Relaxed structures from a DFT study of Ta at the Σ11 (113)[1-10] symmetric tilt grain boundary in fcc Rh

They can include metastable forms and reference structures, such as a clean host or a free molecule. Learned potentials proposed many of the starting structures, and made any amorphous part.

A periodic cell (Rh107Ta), relaxed in r2SCAN:
108
Lattice="11.4019 0 0 0 11.4019 0 0 0 11.4019" pbc="T T T"
Rh 3.803 0.001 0.001
Ta 7.601 0 0
Rh 11.399 -0.001 -0.001
Rh 1.9 1.9 0.001
Rh 5.7 1.901 -0.001
Rh 9.502 1.9 0
Rh 0.021 3.823 0
Rh 3.778 3.823 0
Rh 7.601 3.797 0.001
Rh 1.9 5.7 0
Rh 5.702 5.7 0
Rh 9.499 5.701 0
Rh 0.022 7.578 0.001
Rh 3.778 7.579 0
Rh 7.6 7.605 0
Rh 1.9 9.502 0
Rh 5.7 9.502 0
Rh 9.501 9.502 0.001
Rh 1.899 0 1.899
Rh 5.7 0 1.901
Rh 9.502 0 1.901
Rh -0.001 1.901 1.902
Rh 3.801 1.901 1.901
Rh 7.601 1.901 1.901
Rh 1.9 3.799 1.905
Rh 5.699 3.8 1.901
Rh 9.502 3.8 1.902
Rh 3.801 5.7 1.905
Rh 7.601 5.701 1.899
Rh 11.4 5.7 1.905
Rh 1.9 7.602 1.905
Rh 5.699 7.601 1.902
Rh 9.503 7.602 1.902
Rh -0.001 9.5 1.902
Rh 3.8 9.5 1.902
Rh 7.601 9.501 1.901
Rh 0.021 0 3.823
Rh 3.779 -0.001 3.822
Rh 7.601 0 3.797
Rh 1.9 1.905 3.8
Rh 5.699 1.901 3.801
Rh 9.502 1.901 3.801
Rh 3.802 3.799 3.8
Rh 7.6 3.822 3.823
Rh 11.4 3.799 3.799
Rh 1.899 5.7 3.803
Rh 5.695 5.701 3.799
Rh 9.506 5.7 3.8
Rh 3.801 7.602 3.799
Rh 7.601 7.579 3.823
Rh 11.4 7.602 3.799
Rh 1.9 9.496 3.8
Rh 5.699 9.499 3.8
Rh 9.502 9.5 3.8
Rh 1.9 0 5.701
Rh 5.701 -0.001 5.701
Rh 9.5 0 5.701
Rh 3.801 1.905 5.701
Rh 7.601 1.899 5.701
Rh 11.4 1.905 5.701
Rh 1.899 3.803 5.701
Rh 5.696 3.799 5.701
Rh 9.506 3.799 5.701
Rh 0.002 5.7 5.701
Rh 3.798 5.701 5.701
Rh 7.601 5.701 5.701
Rh 1.9 7.599 5.701
Rh 5.695 7.602 5.701
Rh 9.506 7.602 5.701
Rh 3.801 9.496 5.701
Rh 7.6 9.502 5.701
Rh 11.401 9.496 5.701
Rh 0.021 0 7.58
Rh 3.779 -0.001 7.58
Rh 7.601 0 7.605
Rh 1.9 1.905 7.602
Rh 5.699 1.901 7.601
Rh 9.502 1.902 7.602
Rh 3.802 3.799 7.603
Rh 7.6 3.823 7.579
Rh 11.4 3.799 7.603
Rh 1.9 5.701 7.599
Rh 5.695 5.701 7.602
Rh 9.506 5.701 7.603
Rh 3.802 7.603 7.603
Rh 7.601 7.579 7.579
Rh 11.4 7.602 7.603
Rh 1.899 9.496 7.602
Rh 5.699 9.5 7.602
Rh 9.502 9.5 7.602
Rh 1.9 0 9.503
Rh 5.699 0 9.501
Rh 9.502 0 9.501
Rh -0.001 1.902 9.5
Rh 3.8 1.901 9.5
Rh 7.6 1.901 9.501
Rh 1.9 3.799 9.496
Rh 5.699 3.8 9.5
Rh 9.502 3.8 9.5
Rh 3.801 5.701 9.497
Rh 7.6 5.701 9.503
Rh 11.4 5.701 9.497
Rh 1.9 7.602 9.496
Rh 5.699 7.602 9.5
Rh 9.502 7.602 9.501
Rh -0.001 9.5 9.501
Rh 3.8 9.5 9.5
Rh 7.601 9.501 9.501

A periodic cell (Rh108Ta), relaxed in r2SCAN:
109
Lattice="11.4019 0 0 0 11.4019 0 0 0 11.4019" pbc="T T T"
Rh 7.688 9.508 1.503
Rh 3.718 9.508 1.686
Rh 7.62 1.957 1.827
Rh 7.62 5.658 1.826
Rh 1.908 0.019 1.883
Rh 9.518 0.017 1.883
Rh 0.025 1.918 1.873
Rh 3.809 1.929 1.873
Rh 1.912 3.808 1.888
Rh 5.709 3.808 1.881
Rh 9.529 3.808 1.88
Rh 0.024 5.696 1.873
Rh 3.809 5.687 1.874
Rh 1.908 7.596 1.884
Rh 9.52 7.598 1.883
Rh 5.723 7.654 1.942
Rh 0.03 9.509 1.877
Rh 5.724 11.362 1.941
Rh 0.03 0.025 3.796
Rh 3.718 0.214 3.794
Rh 7.688 0.4 3.795
Rh 1.867 1.943 3.796
Rh 5.683 1.957 3.796
Rh 9.621 1.967 3.794
Rh 0.029 3.807 3.794
Rh 3.799 3.808 3.795
Rh 7.629 3.808 3.795
Rh 9.621 5.647 3.795
Rh 1.866 5.671 3.796
Rh 5.682 5.659 3.796
Rh 7.689 7.215 3.795
Rh 3.717 7.401 3.796
Rh 0.032 7.59 3.794
Rh 1.927 9.508 3.795
Rh 4.89 9.508 3.793
Ta 7.164 9.508 3.798
Rh 9.685 9.507 3.795
Rh 5.724 7.655 5.649
Rh 1.909 0.018 5.707
Rh 9.518 0.019 5.706
Rh 0.025 1.918 5.716
Rh 3.809 1.928 5.717
Rh 1.913 3.807 5.703
Rh 5.71 3.807 5.709
Rh 9.53 3.807 5.71
Rh 0.024 5.696 5.716
Rh 3.809 5.686 5.717
Rh 1.908 7.596 5.707
Rh 9.518 7.597 5.707
Rh 0.03 9.508 5.712
Rh 5.723 11.362 5.651
Rh 7.619 1.957 5.764
Rh 7.62 5.658 5.764
Rh 3.72 9.507 5.903
Rh 7.689 9.508 6.091
Rh 0.025 0.026 7.607
Rh 3.809 0.028 7.617
Rh 7.62 0.076 7.646
Rh 1.918 1.915 7.604
Rh 5.704 1.914 7.603
Rh 9.529 1.921 7.609
Rh 0.022 3.807 7.608
Rh 3.816 3.808 7.596
Rh 7.614 3.807 7.613
Rh 1.919 5.699 7.603
Rh 5.704 5.7 7.602
Rh 9.529 5.693 7.61
Rh 7.62 7.538 7.645
Rh 0.024 7.589 7.608
Rh 3.809 7.586 7.617
Rh 1.868 9.508 7.631
Rh 5.681 9.509 7.646
Rh 9.621 9.508 7.657
Rh 1.912 0.016 9.496
Rh 5.71 0.02 9.496
Rh 9.529 0.022 9.497
Rh 0.021 1.92 9.496
Rh 3.817 1.906 9.496
Rh 7.613 1.924 9.496
Rh 1.931 3.808 9.496
Rh 5.711 3.808 9.496
Rh 9.514 3.806 9.496
Rh 0.023 5.694 9.496
Rh 3.816 5.708 9.495
Rh 7.613 5.691 9.496
Rh 1.912 7.599 9.496
Rh 5.71 7.594 9.496
Rh 9.529 7.592 9.496
Rh 0.029 9.509 9.496
Rh 3.799 9.507 9.496
Rh 7.629 9.509 9.496
Rh 7.619 0.075 11.347
Rh 7.619 7.54 11.346
Rh 5.684 9.509 11.347
Rh 9.621 9.507 11.336
Rh 0.025 0.027 11.384
Rh 3.809 0.027 11.376
Rh 1.919 1.916 11.388
Rh 5.705 1.915 11.389
Rh 9.529 1.921 11.383
Rh 0.022 3.807 11.383
Rh 3.816 3.808 11.397
Rh 7.615 3.808 11.379
Rh 1.919 5.7 11.389
Rh 5.705 5.7 11.389
Rh 9.529 5.694 11.382
Rh 0.025 7.587 11.384
Rh 3.809 7.586 11.375
Rh 1.867 9.509 11.359

A periodic cell (Rh167Ta), relaxed in r2SCAN with the first 21 atoms held:
168
Lattice="9.4061 4.4566 0 0 8.9132 0 0 0 27.7499" pbc="T T T"
Rh 1.344 3.24 0
Rh 4.031 3.24 0
Rh 6.719 3.24 0
Rh 0 7.696 0
Rh 2.687 7.696 0
Rh 5.375 7.696 0
Rh 8.062 7.696 0
Rh 0 1.211 1.266
Rh 1.344 5.667 1.266
Rh 4.031 5.668 1.266
Rh 6.719 5.668 1.266
Rh 2.687 10.124 1.266
Rh 5.375 10.124 1.266
Rh 8.062 10.124 1.266
Rh 0 1.211 26.484
Rh 1.344 5.667 26.484
Rh 4.031 5.668 26.484
Rh 6.719 5.668 26.484
Rh 2.687 10.124 26.484
Rh 5.375 10.124 26.484
Rh 8.062 10.124 26.484
Rh 2.686 3.651 2.324
Rh 5.373 3.651 2.324
Rh 1.342 8.106 2.326
Rh 4.03 8.105 2.324
Rh 6.718 8.107 2.325
Rh 9.405 8.107 2.324
Rh 8.06 12.562 2.324
Rh 1.343 1.63 3.504
Rh 2.688 6.085 3.506
Rh 5.378 6.086 3.508
Rh 8.062 6.085 3.503
Rh 4.03 10.542 3.503
Rh 6.715 10.543 3.508
Rh 9.405 10.542 3.506
Rh 1.343 4.052 4.643
Rh 4.029 4.052 4.642
Rh 6.719 4.052 4.64
Rh 0 8.509 4.643
Rh 2.686 8.509 4.643
Rh 5.373 8.508 4.64
Rh 8.063 8.509 4.642
Rh 0.001 2.028 5.786
Rh 2.683 2.028 5.786
Rh 1.342 6.483 5.788
Rh 4.029 6.484 5.787
Rh 6.717 6.484 5.785
Rh 5.374 10.941 5.785
Rh 8.062 10.941 5.787
Rh 2.687 4.459 6.936
Rh 5.375 4.462 6.931
Rh 8.064 4.46 6.93
Rh 1.343 8.918 6.937
Rh 4.028 8.916 6.93
Rh 6.717 8.918 6.931
Rh 9.405 8.915 6.936
Rh 1.344 2.44 8.086
Rh 4.048 2.432 8.054
Rh 2.69 6.891 8.079
Rh 5.374 6.89 8.078
Rh 8.045 6.889 8.054
Rh 6.719 11.347 8.078
Rh 9.405 11.347 8.079
Rh 0.003 0.416 9.224
Rh 1.343 4.867 9.23
Rh 4.029 4.868 9.229
Rh 6.716 4.871 9.226
Rh 2.683 9.33 9.224
Rh 5.376 9.327 9.227
Rh 8.063 9.325 9.228
Rh 4.035 7.317 10.349
Rh 8.056 11.773 10.349
Rh 0.006 2.836 10.368
Rh 2.68 2.836 10.368
Rh 5.371 2.841 10.362
Rh 1.343 7.266 10.356
Rh 6.721 7.298 10.362
Rh 5.374 5.274 11.549
Rh 8.067 5.275 11.541
Rh 4.026 9.732 11.541
Rh 6.719 9.73 11.549
Rh 1.343 0.818 11.562
Rh 2.688 5.268 11.556
Rh 9.404 9.725 11.556
Rh 4.034 3.239 12.61
Rh 6.746 3.254 12.607
Rh 0.002 7.707 12.608
Rh 2.682 7.707 12.608
Rh 5.344 7.711 12.607
Rh 8.056 7.695 12.61
Ta 1.342 3.245 12.654
Rh 1.341 5.694 13.879
Rh 4.027 5.673 13.876
Rh 6.707 5.684 13.876
Rh 9.371 5.676 13.871
Rh 2.717 10.133 13.871
Rh 5.381 10.14 13.876
Rh 8.061 10.129 13.876
Rh 4.026 3.259 15.149
Rh 6.723 3.255 15.143
Rh 5.365 7.711 15.143
Rh 8.062 7.716 15.149
Rh 1.341 3.287 15.156
Rh 2.684 7.713 15.154
Rh 9.404 12.169 15.154
Rh 1.343 0.823 16.2
Rh 2.69 5.274 16.214
Rh 5.375 5.275 16.203
Rh 8.065 5.278 16.208
Rh 4.027 9.734 16.208
Rh 6.717 9.732 16.203
Rh 9.403 9.73 16.214
Rh 2.697 2.828 17.41
Rh 5.377 2.838 17.383
Rh 1.342 7.293 17.39
Rh 4.031 7.294 17.389
Rh 6.714 7.294 17.383
Rh 9.394 7.284 17.411
Rh 8.06 11.751 17.389
Rh 1.343 4.865 18.529
Rh 4.032 4.869 18.527
Rh 6.716 4.87 18.528
Rh 9.405 4.866 18.526
Rh 2.686 9.323 18.526
Rh 5.375 9.326 18.529
Rh 8.059 9.326 18.527
Rh 1.343 2.436 19.675
Rh 4.033 2.438 19.674
Rh 2.688 6.893 19.672
Rh 5.374 6.895 19.672
Rh 8.059 6.894 19.674
Rh 9.405 11.35 19.672
Rh 6.719 11.352 19.672
Rh 2.686 4.46 20.819
Rh 5.374 4.462 20.818
Rh 8.061 4.46 20.818
Rh 1.343 8.916 20.817
Rh 4.03 8.917 20.818
Rh 6.717 8.918 20.818
Rh 9.404 8.917 20.819
Rh 2.685 2.028 21.964
Rh 1.342 6.485 21.963
Rh 4.029 6.485 21.963
Rh 6.718 6.486 21.961
Rh 9.404 6.484 21.964
Rh 5.372 10.942 21.961
Rh 8.06 10.941 21.963
Rh 1.342 4.054 23.107
Rh 4.03 4.055 23.107
Rh 6.718 4.054 23.107
Rh 2.686 8.511 23.107
Rh 5.373 8.511 23.107
Rh 8.061 8.511 23.107
Rh 9.405 12.967 23.107
Rh 1.343 1.629 24.246
Rh 2.686 6.086 24.246
Rh 5.373 6.086 24.247
Rh 8.06 6.086 24.245
Rh 4.031 10.543 24.246
Rh 6.718 10.542 24.247
Rh 9.405 10.543 24.246
Rh 2.686 3.649 25.426
Rh 5.373 3.649 25.427
Rh 1.342 8.105 25.426
Rh 4.029 8.106 25.426
Rh 6.716 8.105 25.426
Rh 9.404 8.106 25.426
Rh 8.06 12.562 25.426

A periodic cell (Rh167Ta), relaxed in r2SCAN with the first 21 atoms held:
168
Lattice="9.4061 4.4566 0 0 8.9132 0 0 0 27.7499" pbc="T T T"
Rh 1.344 3.24 0
Rh 4.031 3.24 0
Rh 6.719 3.24 0
Rh 0 7.696 0
Rh 2.687 7.696 0
Rh 5.375 7.696 0
Rh 8.062 7.696 0
Rh 0 1.211 1.266
Rh 1.344 5.667 1.266
Rh 4.031 5.668 1.266
Rh 6.719 5.668 1.266
Rh 2.687 10.124 1.266
Rh 5.375 10.124 1.266
Rh 8.062 10.124 1.266
Rh 0 1.211 26.484
Rh 1.344 5.667 26.484
Rh 4.031 5.668 26.484
Rh 6.719 5.668 26.484
Rh 2.687 10.124 26.484
Rh 5.375 10.124 26.484
Rh 8.062 10.124 26.484
Rh 2.686 3.65 2.324
Rh 5.372 3.65 2.322
Rh 1.341 8.106 2.324
Rh 4.03 8.106 2.323
Rh 6.718 8.107 2.325
Rh 9.405 8.106 2.322
Rh 8.06 12.563 2.325
Rh 1.343 1.629 3.504
Rh 2.687 6.085 3.506
Rh 5.375 6.084 3.505
Rh 8.062 6.087 3.505
Rh 4.03 10.542 3.504
Rh 6.718 10.543 3.505
Rh 9.405 10.541 3.505
Rh 1.342 4.052 4.643
Rh 4.031 4.052 4.643
Rh 6.72 4.053 4.644
Rh 0 8.509 4.641
Rh 2.686 8.509 4.641
Rh 5.373 8.508 4.641
Rh 8.059 8.51 4.644
Rh 2.685 2.027 5.787
Rh 1.343 6.484 5.787
Rh 4.028 6.484 5.787
Rh 6.715 6.484 5.786
Rh 9.405 6.485 5.786
Rh 5.372 10.941 5.786
Rh 8.061 10.941 5.786
Rh 2.686 4.458 6.933
Rh 5.373 4.46 6.932
Rh 8.061 4.46 6.93
Rh 1.343 8.916 6.93
Rh 4.029 8.916 6.93
Rh 6.718 8.917 6.93
Rh 9.405 8.916 6.933
Rh 1.341 2.433 8.078
Rh 4.033 2.434 8.078
Rh 0 6.892 8.075
Rh 2.687 6.893 8.082
Rh 5.374 6.892 8.075
Rh 8.06 6.893 8.078
Rh 6.72 11.35 8.078
Rh 1.34 4.866 9.224
Rh 4.032 4.866 9.224
Rh 6.718 4.866 9.224
Rh 9.391 4.867 9.2
Rh 2.686 9.326 9.224
Rh 5.387 9.323 9.2
Rh 8.061 9.322 9.225
Rh 0 2.837 10.366
Rh 2.686 2.823 10.357
Rh 5.373 2.837 10.366
Rh 1.343 7.295 10.362
Rh 4.029 7.295 10.362
Rh 6.717 7.295 10.368
Rh 8.061 11.752 10.368
Rh 1.342 0.817 11.55
Rh 2.687 5.239 11.522
Rh 5.387 5.294 11.532
Rh 8.064 5.276 11.547
Rh 4.031 9.73 11.55
Rh 6.715 9.733 11.547
Rh 9.393 9.751 11.532
Rh 1.358 3.251 12.605
Rh 4.012 3.252 12.605
Rh 6.713 3.258 12.609
Rh 0.005 7.716 12.609
Rh 2.686 7.702 12.608
Rh 5.367 7.716 12.609
Rh 8.064 7.715 12.609
Rh 1.345 5.673 13.873
Rh 4.024 5.673 13.873
Rh 6.681 5.678 13.874
Rh 9.399 5.689 13.874
Ta 2.685 10.088 13.874
Rh 5.376 10.145 13.874
Rh 8.094 10.135 13.874
Rh 1.359 3.251 15.144
Rh 4.012 3.251 15.144
Rh 6.713 3.257 15.141
Rh 0.004 7.716 15.141
Rh 2.686 7.702 15.143
Rh 5.366 7.715 15.141
Rh 8.064 7.714 15.141
Rh 1.342 0.818 16.199
Rh 2.687 5.24 16.227
Rh 5.388 5.295 16.217
Rh 8.065 5.277 16.202
Rh 4.032 9.731 16.198
Rh 6.716 9.734 16.201
Rh 9.393 9.752 16.217
Rh 0 2.837 17.383
Rh 2.687 2.823 17.392
Rh 5.373 2.837 17.383
Rh 1.344 7.294 17.387
Rh 4.03 7.294 17.387
Rh 6.718 7.295 17.381
Rh 8.062 11.752 17.381
Rh 1.341 4.864 18.526
Rh 4.033 4.864 18.526
Rh 6.718 4.865 18.525
Rh 9.392 4.865 18.549
Rh 2.687 9.324 18.526
Rh 5.388 9.322 18.549
Rh 8.061 9.32 18.525
Rh 1.341 2.434 19.672
Rh 4.033 2.434 19.672
Rh 0 6.892 19.675
Rh 2.688 6.893 19.668
Rh 5.374 6.892 19.675
Rh 8.061 6.894 19.671
Rh 6.72 11.35 19.671
Rh 0 4.459 20.817
Rh 2.687 4.458 20.817
Rh 5.374 4.459 20.817
Rh 8.061 4.46 20.819
Rh 1.344 8.916 20.819
Rh 4.029 8.916 20.819
Rh 6.718 8.916 20.819
Rh 2.686 2.026 21.963
Rh 1.343 6.483 21.963
Rh 4.029 6.483 21.963
Rh 6.716 6.483 21.964
Rh 9.405 6.484 21.964
Rh 5.373 10.94 21.964
Rh 8.062 10.94 21.964
Rh 1.342 4.053 23.106
Rh 4.031 4.053 23.106
Rh 6.72 4.054 23.105
Rh 0 8.509 23.109
Rh 2.687 8.509 23.108
Rh 5.373 8.509 23.109
Rh 8.059 8.511 23.105
Rh 1.343 1.629 24.246
Rh 2.687 6.085 24.245
Rh 5.375 6.084 24.246
Rh 8.061 6.087 24.245
Rh 4.03 10.542 24.247
Rh 6.718 10.543 24.245
Rh 9.405 10.541 24.246
Rh 2.686 3.649 25.427
Rh 5.372 3.649 25.428
Rh 1.341 8.105 25.427
Rh 4.03 8.105 25.427
Rh 6.717 8.106 25.426
Rh 9.405 8.105 25.428
Rh 8.06 12.562 25.426

A periodic cell (Rh167Ta), relaxed in r2SCAN with the first 21 atoms held:
168
Lattice="9.4061 4.4566 0 0 8.9132 0 0 0 27.7499" pbc="T T T"
Rh 1.344 3.24 0
Rh 4.031 3.24 0
Rh 6.719 3.24 0
Rh 0 7.696 0
Rh 2.687 7.696 0
Rh 5.375 7.696 0
Rh 8.062 7.696 0
Rh 0 1.211 1.266
Rh 1.344 5.667 1.266
Rh 4.031 5.668 1.266
Rh 6.719 5.668 1.266
Rh 2.687 10.124 1.266
Rh 5.375 10.124 1.266
Rh 8.062 10.124 1.266
Rh 0 1.211 26.484
Rh 1.344 5.667 26.484
Rh 4.031 5.668 26.484
Rh 6.719 5.668 26.484
Rh 2.687 10.124 26.484
Rh 5.375 10.124 26.484
Rh 8.062 10.124 26.484
Rh 2.686 3.649 2.325
Rh 5.375 3.651 2.327
Rh 1.342 8.107 2.324
Rh 4.029 8.106 2.322
Rh 6.715 8.107 2.328
Rh 9.404 8.106 2.325
Rh 8.062 12.562 2.322
Rh 1.343 1.628 3.506
Rh 0.001 6.085 3.505
Rh 2.686 6.085 3.505
Rh 5.373 6.085 3.503
Rh 8.063 6.086 3.504
Rh 4.03 10.542 3.504
Rh 6.719 10.542 3.503
Rh 1.343 4.051 4.644
Rh 4.03 4.052 4.643
Rh 6.718 4.053 4.641
Rh 0.001 8.509 4.642
Rh 2.685 8.509 4.642
Rh 5.374 8.509 4.64
Rh 8.062 8.509 4.643
Rh 2.687 2.026 5.79
Rh 1.342 6.485 5.792
Rh 4.028 6.484 5.786
Rh 6.716 6.486 5.787
Rh 9.403 6.483 5.79
Rh 5.374 10.943 5.786
Rh 8.062 10.941 5.785
Rh 2.689 4.459 6.935
Rh 5.374 4.459 6.934
Rh 8.046 4.457 6.911
Rh 1.343 8.92 6.938
Rh 4.045 8.914 6.911
Rh 6.718 8.916 6.935
Rh 9.403 8.916 6.936
Rh 1.344 2.436 8.082
Rh 4.033 2.435 8.082
Rh 0.001 6.899 8.078
Rh 2.688 6.898 8.079
Rh 5.377 6.894 8.085
Rh 8.062 6.892 8.081
Rh 6.717 11.351 8.084
Rh 0.003 0.413 9.231
Rh 1.343 4.849 9.216
Rh 4.037 4.891 9.218
Rh 6.72 4.871 9.229
Rh 2.683 9.326 9.231
Rh 5.372 9.328 9.229
Rh 8.055 9.348 9.218
Rh 2.69 2.831 10.362
Rh 5.377 2.839 10.37
Rh 1.343 7.291 10.368
Rh 4.024 7.298 10.369
Rh 6.715 7.296 10.37
Rh 9.402 7.289 10.362
Rh 8.068 11.755 10.37
Rh 8.06 5.27 11.549
Rh 4.032 9.727 11.55
Ta 1.343 0.817 11.574
Rh 0.01 5.268 11.553
Rh 2.677 5.268 11.553
Rh 5.339 5.272 11.554
Rh 6.754 9.728 11.554
Rh 1.342 3.244 12.612
Rh 4.024 3.246 12.611
Rh 6.715 3.249 12.611
Rh 2.69 7.706 12.612
Rh 5.376 7.706 12.611
Rh 8.066 7.702 12.611
Rh 9.401 12.163 12.612
Rh 4.04 5.642 13.898
Rh 1.341 5.711 13.896
Rh 6.718 5.675 13.882
Rh 9.405 5.69 13.888
Rh 2.683 10.147 13.888
Rh 5.37 10.132 13.882
Rh 8.048 10.098 13.898
Rh 4.034 3.247 15.147
Rh 6.718 3.248 15.143
Rh 2.691 7.71 15.145
Rh 5.372 7.705 15.143
Rh 8.056 7.703 15.147
Rh 9.398 12.166 15.145
Rh 1.342 3.254 15.152
Rh 1.344 0.814 16.204
Rh 0 5.269 16.203
Rh 2.687 5.269 16.203
Rh 5.375 5.268 16.212
Rh 8.052 5.262 16.224
Rh 4.042 9.718 16.225
Rh 6.718 9.725 16.212
Rh 2.688 2.829 17.389
Rh 5.377 2.831 17.39
Rh 1.343 7.286 17.387
Rh 4.03 7.285 17.389
Rh 6.716 7.288 17.389
Rh 9.405 7.286 17.389
Rh 8.062 11.742 17.389
Rh 0 0.404 18.528
Rh 1.343 4.863 18.527
Rh 4.029 4.862 18.528
Rh 6.718 4.863 18.529
Rh 2.686 9.318 18.528
Rh 5.375 9.32 18.529
Rh 8.063 9.319 18.528
Rh 1.344 2.433 19.671
Rh 4.031 2.432 19.672
Rh 0.001 6.89 19.672
Rh 2.687 6.89 19.672
Rh 5.374 6.89 19.673
Rh 8.063 6.888 19.672
Rh 6.719 11.346 19.673
Rh 2.687 4.457 20.818
Rh 5.376 4.457 20.816
Rh 8.062 4.457 20.819
Rh 1.343 8.914 20.818
Rh 4.03 8.913 20.82
Rh 6.717 8.914 20.816
Rh 9.405 8.914 20.817
Rh 2.686 2.025 21.963
Rh 1.342 6.481 21.962
Rh 4.029 6.48 21.962
Rh 6.717 6.482 21.963
Rh 9.405 6.481 21.962
Rh 5.373 10.939 21.963
Rh 8.061 10.937 21.962
Rh 1.343 4.052 23.108
Rh 4.029 4.051 23.108
Rh 6.717 4.052 23.106
Rh 2.687 8.508 23.108
Rh 5.375 8.509 23.106
Rh 8.062 8.508 23.108
Rh 9.405 12.965 23.108
Rh 1.343 1.628 24.246
Rh 2.687 6.084 24.246
Rh 5.374 6.084 24.245
Rh 8.061 6.084 24.245
Rh 4.031 10.54 24.246
Rh 6.718 10.541 24.245
Rh 9.405 10.541 24.246
Rh 2.686 3.648 25.427
Rh 5.373 3.648 25.427
Rh 1.342 8.105 25.426
Rh 4.029 8.105 25.427
Rh 6.716 8.105 25.426
Rh 9.404 8.105 25.427
Rh 8.06 12.561 25.427

A periodic cell (Rh167Ta), relaxed in r2SCAN with the first 21 atoms held:
168
Lattice="9.4061 4.4566 0 0 8.9132 0 0 0 27.7499" pbc="T T T"
Rh 1.344 3.24 0
Rh 4.031 3.24 0
Rh 6.719 3.24 0
Rh 0 7.696 0
Rh 2.687 7.696 0
Rh 5.375 7.696 0
Rh 8.062 7.696 0
Rh 0 1.211 1.266
Rh 1.344 5.667 1.266
Rh 4.031 5.668 1.266
Rh 6.719 5.668 1.266
Rh 2.687 10.124 1.266
Rh 5.375 10.124 1.266
Rh 8.062 10.124 1.266
Rh 0 1.211 26.484
Rh 1.344 5.667 26.484
Rh 4.031 5.668 26.484
Rh 6.719 5.668 26.484
Rh 2.687 10.124 26.484
Rh 5.375 10.124 26.484
Rh 8.062 10.124 26.484
Rh 2.686 3.65 2.324
Rh -0.001 3.651 2.323
Rh 5.372 3.651 2.323
Rh 1.343 8.107 2.324
Rh 4.029 8.107 2.324
Rh 6.716 8.106 2.322
Rh 8.062 12.562 2.322
Rh 1.344 1.631 3.503
Rh 0 6.086 3.505
Rh 2.687 6.085 3.506
Rh 5.374 6.086 3.505
Rh 8.062 6.086 3.503
Rh 4.03 10.544 3.503
Rh 6.718 10.543 3.503
Rh 1.342 4.053 4.645
Rh 4.031 4.053 4.645
Rh 6.719 4.055 4.642
Rh 0.001 8.51 4.641
Rh 2.687 8.511 4.648
Rh 5.372 8.51 4.64
Rh 8.06 8.512 4.642
Rh 2.686 2.034 5.789
Rh 1.34 6.485 5.79
Rh 4.031 6.485 5.79
Rh 6.716 6.484 5.787
Rh 9.391 6.484 5.765
Rh 5.386 10.941 5.765
Rh 8.061 10.94 5.788
Rh 0 4.464 6.938
Rh 2.687 4.459 6.937
Rh 5.375 4.464 6.938
Rh 8.061 4.466 6.937
Rh 1.346 8.924 6.935
Rh 4.028 8.924 6.936
Rh 6.719 8.922 6.938
Rh 1.342 2.437 8.085
Rh 4.033 2.436 8.085
Rh 2.688 6.867 8.069
Rh 5.383 6.921 8.07
Rh 8.063 6.898 8.079
Rh 6.719 11.355 8.079
Rh 9.398 11.377 8.069
Rh 0.004 0.42 9.23
Rh 1.346 4.866 9.233
Rh 4.027 4.866 9.233
Rh 6.72 4.873 9.229
Rh 2.687 9.328 9.238
Rh 5.37 9.333 9.23
Rh 8.061 9.33 9.229
Ta 2.687 2.843 10.387
Rh 5.375 2.837 10.366
Rh 1.35 7.294 10.372
Rh 4.023 7.294 10.372
Rh 6.684 7.292 10.368
Rh 9.404 7.293 10.366
Rh 8.095 11.749 10.368
Rh 0.001 5.262 11.547
Rh 5.374 5.262 11.547
Rh 1.344 0.822 11.559
Rh 2.687 5.273 11.56
Rh 8.064 5.265 11.55
Rh 4.03 9.735 11.559
Rh 6.717 9.721 11.55
Rh 6.727 3.245 12.608
Rh 1.314 3.264 12.626
Rh 4.059 3.264 12.625
Rh 2.686 7.741 12.633
Rh 5.379 7.679 12.625
Rh 8.051 7.702 12.608
Rh 9.399 12.136 12.625
Rh 1.343 5.676 13.883
Rh 4.027 5.676 13.883
Rh 6.712 5.677 13.878
Rh 9.399 5.679 13.883
Rh 2.685 10.141 13.875
Rh 5.377 10.135 13.883
Rh 8.063 10.134 13.877
Rh 6.715 3.251 15.147
Rh 8.062 7.707 15.147
Rh 1.348 3.245 15.168
Rh 4.022 3.244 15.168
Rh 2.685 7.702 15.154
Rh 5.373 7.709 15.151
Rh 9.403 12.165 15.152
Rh 1.342 0.811 16.209
Rh 2.687 5.268 16.209
Rh 5.375 5.268 16.209
Rh 8.06 5.268 16.206
Rh 4.033 9.725 16.209
Rh 6.721 9.724 16.206
Rh 9.405 9.725 16.209
Rh 2.687 2.831 17.403
Rh 5.376 2.831 17.39
Rh 1.342 7.288 17.389
Rh 4.031 7.288 17.389
Rh 6.719 7.288 17.39
Rh 9.402 7.287 17.39
Rh 8.06 11.745 17.389
Rh 1.342 4.865 18.53
Rh 4.032 4.865 18.53
Rh 6.718 4.863 18.528
Rh 9.404 4.863 18.528
Rh 2.687 9.318 18.529
Rh 5.375 9.32 18.528
Rh 8.061 9.32 18.528
Rh 1.344 2.433 19.671
Rh 4.031 2.433 19.671
Rh 2.687 6.891 19.673
Rh 5.376 6.89 19.673
Rh 8.062 6.889 19.674
Rh 6.718 11.346 19.674
Rh 9.405 11.347 19.673
Rh 2.686 4.458 20.818
Rh 5.374 4.457 20.818
Rh 8.061 4.458 20.818
Rh 1.342 8.915 20.818
Rh 4.031 8.914 20.818
Rh 6.718 8.914 20.818
Rh 9.405 8.914 20.818
Rh 2.686 2.025 21.963
Rh 1.342 6.482 21.963
Rh 4.029 6.482 21.963
Rh 6.717 6.482 21.964
Rh 9.404 6.482 21.964
Rh 5.373 10.938 21.964
Rh 8.061 10.938 21.964
Rh 1.343 4.053 23.107
Rh 4.03 4.052 23.107
Rh 6.717 4.052 23.108
Rh 2.686 8.509 23.106
Rh 5.374 8.509 23.107
Rh 8.061 8.509 23.108
Rh 9.405 12.966 23.107
Rh 1.343 1.628 24.245
Rh 2.687 6.084 24.246
Rh 5.374 6.084 24.246
Rh 8.061 6.085 24.246
Rh 4.03 10.541 24.246
Rh 6.718 10.541 24.246
Rh 9.405 10.541 24.246
Rh 2.686 3.648 25.427
Rh 5.373 3.648 25.427
Rh 1.342 8.105 25.426
Rh 4.029 8.105 25.426
Rh 6.716 8.105 25.427
Rh 9.404 8.105 25.426
Rh 8.061 12.561 25.427
